Relaxed point defects in Cd4ZnO5 (R3m)

Each is one defect in a periodic cell, named by the atoms that it adds and removes. Nearby atoms may have rearranged, and its site needn't be the most stable one. Unless it was free, the lattice is the bulk crystal's, which may come from another functional.

One interstitial K atom (Cd28KO35Zn7), relaxed in r2SCAN with the lattice free:
71
Lattice="8.7976 3.0263 0.0003 1.724 9.1814 0.0004 14.029 16.2777 14.5412" pbc="T T T"
Cd 1.717 3.029 0.025
Cd 5.263 2.988 0.009
Cd 5.171 9.134 0.025
Cd 8.725 9.113 0.037
Cd 10.472 12.186 0.02
O 3.409 5.916 2.06
O 6.838 6.159 2.089
O 10.482 6.004 2.226
O 8.708 9.118 2.235
O 5.151 9.154 2.226
O 7.009 12.184 2.198
O 10.524 12.206 2.23
Cd 12.235 10.969 2.845
Cd 10.31 14.301 2.86
Cd 5.19 5.046 2.986
Cd 6.918 8.125 3.017
Cd 10.455 8.054 2.999
Cd 5.222 11.202 2.967
Cd 8.762 11.167 3.001
O 12.244 10.502 4.989
O 9.914 14.512 5.003
O 10.398 7.977 5.227
O 6.899 8.214 5.239
O 8.851 11.156 5.231
O 6.911 14.209 5.209
O 14.338 14.409 5.178
K 11.871 12.971 5.368
Zn 7.202 10.141 5.649
Zn 13.959 16.491 5.641
Zn 10.502 9.967 5.713
Zn 14.017 10.049 5.702
Zn 8.591 13.234 5.708
Zn 10.303 16.279 5.722
Zn 13.91 14.174 7.025
O 10.508 10.138 7.679
O 8.84 13.183 7.664
O 15.618 13.294 7.675
O 13.963 16.093 7.671
O 10.392 16.371 7.69
O 15.712 19.217 7.677
O 12.454 13.321 7.935
Cd 10.611 12.174 8.501
Cd 13.935 18.207 8.49
Cd 17.506 18.242 8.493
Cd 10.396 18.423 8.473
Cd 15.923 15.354 8.643
Cd 14.065 11.917 8.717
Cd 12.011 15.405 8.727
O 19.258 21.356 10.65
O 10.522 12.178 10.678
O 17.52 18.236 10.675
O 13.992 18.296 10.665
O 15.74 15.25 10.761
O 12.2 15.277 10.844
O 15.785 21.325 10.837
Cd 17.575 20.256 11.543
Cd 19.257 23.389 11.496
Cd 13.975 14.212 11.561
Cd 19.239 17.204 11.594
Cd 15.736 17.303 11.571
Cd 12.218 17.351 11.565
Cd 13.971 20.315 11.565
O 15.736 17.277 13.741
O 17.528 20.25 13.711
O 21.03 20.325 13.738
O 15.696 23.405 13.748
O 19.205 23.41 13.668
O 22.79 23.362 13.742
O 20.985 26.399 13.768
Cd 17.467 22.314 14.424
Cd 20.964 22.389 14.461
